Relaxed surfaces of Ag12Zn8IrAu7 (R3m)

Miller indices refer to the conventional cell with roughly a = 5.8 Å, c = 47.1 Å. A slab's termination, or an adsorbate's site, needn't be the most stable one. Unless it was free, the lattice is the bulk crystal's, which may come from another functional.

A (0001) slab with OH added as an adsorbate (Ag36Au21HIr3OZn24), relaxed in r2SCAN with the first 48 atoms held:
86
Lattice="0 10.0589 0 -8.7113 5.0295 0 0 0 27.7138" pbc="T T F"
Au 0 0 5.997
Au -4.356 2.515 6
Au -1.451 2.515 6
Au -5.808 5.029 6
Au -2.904 5.029 5.997
Au 0 5.029 6
Au -7.26 7.545 6
Au -4.355 7.545 6
Au -1.453 7.545 6
Au -5.808 10.059 5.997
Au -2.904 10.058 6
Au -7.259 12.574 6
Zn -1.453 0.839 8.108
Zn -5.808 3.353 8.109
Zn -2.904 3.351 8.108
Zn 0 3.353 8.109
Zn -7.258 5.869 8.108
Zn -4.357 5.869 8.108
Zn -1.45 5.869 8.108
Zn -5.808 8.381 8.108
Zn -2.904 8.382 8.109
Zn 0 8.381 8.108
Zn -7.261 10.898 8.108
Zn -4.354 10.898 8.108
Ag 0 1.679 10.239
Ag -7.258 4.19 10.239
Ag -4.357 4.19 10.239
Ag -1.45 4.19 10.239
Ag -2.904 6.708 10.239
Ag -7.261 9.22 10.239
Ag -4.354 9.22 10.239
Ag -1.454 9.22 10.239
Ag -5.808 11.737 10.239
Ag -2.904 1.676 10.253
Ag -5.808 6.706 10.253
Ag 0 6.706 10.253
Ag 0 0 12.623
Ag -4.362 2.518 12.628
Ag -1.446 2.518 12.628
Ag -5.808 5.022 12.628
Ag -2.904 5.029 12.623
Ag 0 5.022 12.628
Ag -7.266 7.548 12.628
Ag -4.349 7.548 12.628
Ag -1.458 7.548 12.628
Ag -5.808 10.059 12.623
Ag -2.904 10.052 12.628
Ag -7.253 12.577 12.628
Ag -1.459 0.847 14.974
Ag -2.906 3.352 14.987
Ag -7.243 5.877 14.974
Ag -4.35 5.876 14.99
Ag -1.442 5.867 14.987
Ag -5.798 8.382 14.988
Ag -7.26 10.898 14.989
Ag -4.352 10.906 14.987
Ag -8.707 13.402 14.976
Ag -5.817 3.364 15.072
Ag -8.707 8.371 15.067
Ag -2.886 8.393 15.067
Zn -4.337 4.212 17.147
Zn -1.461 4.196 17.146
Zn -2.886 6.701 17.148
Zn -7.237 9.22 17.147
Zn -4.352 9.237 17.147
Zn -5.803 11.717 17.144
Zn -2.885 1.68 17.158
Zn -7.322 4.244 17.18
Zn -8.703 6.642 17.179
Zn -5.795 6.714 17.161
Zn -1.384 9.263 17.18
Zn -8.703 11.743 17.158
Ir -2.894 5.034 19.024
Ir -5.798 10.057 19.023
Ir -0.008 0.013 19.138
Au -4.353 2.522 19.25
Au -7.237 12.553 19.241
Au -1.465 2.546 19.268
Au -5.771 5.039 19.253
Au -1.453 7.515 19.26
Au -7.231 7.573 19.263
Au -4.339 7.553 19.257
Au -8.701 10.058 19.253
Au -2.928 10.076 19.266
O -8.603 14.983 21.124
H -0.608 0.401 21.523

A (0001) slab with OH added as an adsorbate (Ag36Au21HIr3OZn24), relaxed in r2SCAN with the first 48 atoms held:
86
Lattice="0 10.0589 0 -8.7113 5.0295 0 0 0 27.7138" pbc="T T F"
Au -4.356 2.515 5.942
Au -1.452 2.515 5.942
Au -5.808 5.03 5.942
Au 0 5.03 5.942
Au -7.259 7.544 5.942
Au -4.356 7.544 5.942
Au -1.452 7.544 5.942
Au -2.904 10.059 5.942
Au -7.259 12.574 5.942
Ir 0 0 6.167
Ir -2.904 5.029 6.167
Ir -5.808 10.059 6.167
Zn -2.904 1.676 8.038
Zn 0 1.653 8.048
Zn -7.28 4.203 8.048
Zn -4.335 4.203 8.048
Zn -1.473 4.203 8.048
Zn -5.808 6.706 8.038
Zn -2.904 6.682 8.048
Zn 0 6.706 8.038
Zn -7.239 9.233 8.048
Zn -4.376 9.233 8.048
Zn -1.431 9.233 8.048
Zn -5.808 11.711 8.048
Ag -5.808 3.353 10.133
Ag 0 3.353 10.133
Ag -2.904 8.382 10.133
Ag -1.453 0.839 10.217
Ag -2.904 3.352 10.217
Ag -7.258 5.868 10.217
Ag -4.357 5.868 10.217
Ag -1.451 5.868 10.217
Ag -5.808 8.381 10.217
Ag 0 8.381 10.217
Ag -7.26 10.898 10.217
Ag -4.355 10.898 10.217
Ag 0 0 12.591
Ag -4.362 2.518 12.586
Ag -1.446 2.518 12.586
Ag -5.808 5.022 12.586
Ag -2.904 5.029 12.591
Ag 0 5.022 12.586
Ag -7.266 7.548 12.586
Ag -4.349 7.548 12.586
Ag -1.458 7.548 12.586
Ag -5.808 10.059 12.591
Ag -2.904 10.052 12.586
Ag -7.253 12.577 12.586
Ag -4.359 4.2 14.942
Ag -1.454 4.188 14.945
Ag -7.26 9.23 14.942
Ag -0.005 1.674 14.966
Ag -5.831 6.698 14.979
Ag -2.911 6.72 14.977
Ag 0.001 6.722 14.972
Ag -4.362 9.218 14.96
Ag -1.454 9.225 14.954
Ag -5.788 11.729 14.98
Ag -2.903 11.732 14.96
Ag -7.261 14.249 14.961
Zn -5.807 3.362 17.087
Zn -2.945 3.373 17.077
Zn -1.458 5.809 17.074
Zn -4.377 5.862 17.098
Zn -8.679 8.401 17.071
Zn -5.82 8.392 17.093
Zn -2.904 8.455 17.108
Zn -0.006 8.461 17.117
Zn -7.243 10.895 17.097
Zn -4.31 10.87 17.147
Zn -1.453 10.873 17.132
Zn -7.327 5.836 17.154
Au -1.457 2.59 19.107
Au -1.456 7.467 19.08
Au -4.395 2.557 19.219
Au -5.8 5.046 19.228
Au -2.932 5.032 19.243
Au -7.237 7.583 19.22
Au -4.351 7.552 19.172
Au -8.695 10.059 19.227
Au -5.831 10.076 19.24
Au -7.274 12.582 19.179
Au -8.66 5.093 19.285
Au -2.969 10.126 19.26
O -1.485 9.797 20.954
H -1.489 10.544 21.566

A (0001) slab with O2H added as an adsorbate (Ag36Au21HIr3O2Zn24), relaxed in r2SCAN with the first 48 atoms held:
87
Lattice="0 10.0589 0 -8.7113 5.0295 0 0 0 27.7138" pbc="T T F"
Au 0 0 5.997
Au -4.356 2.515 6
Au -1.451 2.515 6
Au -5.808 5.029 6
Au -2.904 5.029 5.997
Au 0 5.029 6
Au -7.26 7.545 6
Au -4.355 7.545 6
Au -1.453 7.545 6
Au -5.808 10.059 5.997
Au -2.904 10.058 6
Au -7.259 12.574 6
Zn -1.453 0.839 8.108
Zn -5.808 3.353 8.109
Zn -2.904 3.351 8.108
Zn 0 3.353 8.109
Zn -7.258 5.869 8.108
Zn -4.357 5.869 8.108
Zn -1.45 5.869 8.108
Zn -5.808 8.381 8.108
Zn -2.904 8.382 8.109
Zn 0 8.381 8.108
Zn -7.261 10.898 8.108
Zn -4.354 10.898 8.108
Ag 0 1.679 10.239
Ag -7.258 4.19 10.239
Ag -4.357 4.19 10.239
Ag -1.45 4.19 10.239
Ag -2.904 6.708 10.239
Ag -7.261 9.22 10.239
Ag -4.354 9.22 10.239
Ag -1.454 9.22 10.239
Ag -5.808 11.737 10.239
Ag -2.904 1.676 10.253
Ag -5.808 6.706 10.253
Ag 0 6.706 10.253
Ag 0 0 12.623
Ag -4.362 2.518 12.628
Ag -1.446 2.518 12.628
Ag -5.808 5.022 12.628
Ag -2.904 5.029 12.623
Ag 0 5.022 12.628
Ag -7.266 7.548 12.628
Ag -4.349 7.548 12.628
Ag -1.458 7.548 12.628
Ag -5.808 10.059 12.623
Ag -2.904 10.052 12.628
Ag -7.253 12.577 12.628
Ag -1.462 0.844 14.977
Ag -2.905 3.351 14.991
Ag -7.251 5.877 14.976
Ag -4.355 5.873 14.986
Ag -1.445 5.862 14.994
Ag -5.806 8.381 14.985
Ag -0.001 8.368 14.976
Ag -7.261 10.9 14.987
Ag -4.35 10.907 14.992
Ag -0.001 3.343 15.065
Ag -5.818 3.363 15.065
Ag -2.895 8.386 15.066
Zn -4.341 4.207 17.145
Zn -2.885 6.689 17.149
Zn -7.246 9.235 17.138
Zn -4.378 9.23 17.137
Zn -5.816 11.734 17.146
Zn -2.886 1.684 17.165
Zn -7.325 4.229 17.175
Zn -1.465 4.173 17.163
Zn -8.706 6.643 17.173
Zn -5.797 6.698 17.151
Zn -1.396 9.242 17.171
Zn -8.709 11.74 17.163
Ir -2.906 5.03 19.027
Ir -5.811 10.07 19.016
Ir -0.025 10.071 19.125
Au -7.219 7.58 19.232
Au -2.951 10.052 19.238
Au -4.359 2.519 19.25
Au -1.46 2.522 19.265
Au -5.784 5.029 19.251
Au -4.345 7.539 19.253
Au -1.459 7.514 19.272
Au -8.71 10.057 19.253
Au -7.256 12.563 19.264
O -8.653 5.138 21.111
O -0.733 1.202 21.641
H -1.514 10.784 21.964

A (0001) slab with O2H added as an adsorbate (Ag36Au21HIr3O2Zn24), relaxed in r2SCAN with the first 48 atoms held:
87
Lattice="0 10.0589 0 -8.7113 5.0295 0 0 0 27.7138" pbc="T T F"
Au 0 0 5.997
Au -4.356 2.515 6
Au -1.451 2.515 6
Au -5.808 5.029 6
Au -2.904 5.029 5.997
Au 0 5.029 6
Au -7.26 7.545 6
Au -4.355 7.545 6
Au -1.453 7.545 6
Au -5.808 10.059 5.997
Au -2.904 10.058 6
Au -7.259 12.574 6
Zn -1.453 0.839 8.108
Zn -5.808 3.353 8.109
Zn -2.904 3.351 8.108
Zn 0 3.353 8.109
Zn -7.258 5.869 8.108
Zn -4.357 5.869 8.108
Zn -1.45 5.869 8.108
Zn -5.808 8.381 8.108
Zn -2.904 8.382 8.109
Zn 0 8.381 8.108
Zn -7.261 10.898 8.108
Zn -4.354 10.898 8.108
Ag 0 1.679 10.239
Ag -7.258 4.19 10.239
Ag -4.357 4.19 10.239
Ag -1.45 4.19 10.239
Ag -2.904 6.708 10.239
Ag -7.261 9.22 10.239
Ag -4.354 9.22 10.239
Ag -1.454 9.22 10.239
Ag -5.808 11.737 10.239
Ag -2.904 1.676 10.253
Ag -5.808 6.706 10.253
Ag 0 6.706 10.253
Ag 0 0 12.623
Ag -4.362 2.518 12.628
Ag -1.446 2.518 12.628
Ag -5.808 5.022 12.628
Ag -2.904 5.029 12.623
Ag 0 5.022 12.628
Ag -7.266 7.548 12.628
Ag -4.349 7.548 12.628
Ag -1.458 7.548 12.628
Ag -5.808 10.059 12.623
Ag -2.904 10.052 12.628
Ag -7.253 12.577 12.628
Ag -1.443 0.843 14.996
Ag -2.893 3.358 14.997
Ag -7.257 5.861 14.984
Ag -4.378 5.872 15.002
Ag -1.457 5.872 14.983
Ag -5.81 8.376 14.979
Ag -0.006 8.359 15.003
Ag -7.267 10.898 14.977
Ag -4.338 10.906 14.965
Ag -8.702 8.387 15.058
Ag -2.914 8.39 15.064
Ag -5.805 13.398 15.064
Zn -7.279 4.203 17.134
Zn -4.333 4.193 17.148
Zn -2.906 6.682 17.137
Zn -1.44 9.233 17.148
Zn -1.426 4.222 17.161
Zn -8.68 6.705 17.157
Zn -5.842 6.729 17.178
Zn 0 6.654 17.181
Zn -7.214 9.248 17.174
Zn -4.395 9.272 17.153
Zn -5.785 11.673 17.154
Zn -2.907 11.734 17.152
Ir -2.903 5.033 19.018
Ir -8.706 15.081 19.017
Ir -5.784 10.074 19.075
Au -1.46 2.507 19.213
Au -4.325 7.533 19.228
Au -7.253 12.61 19.231
Au -4.339 2.531 19.274
Au -5.788 5.021 19.252
Au -0.006 5.059 19.278
Au -7.239 7.512 19.264
Au -1.45 7.561 19.252
Au -2.883 10.064 19.27
O -7.605 9.065 21.164
O -6.288 9.706 21.199
H -6.496 10.548 21.63
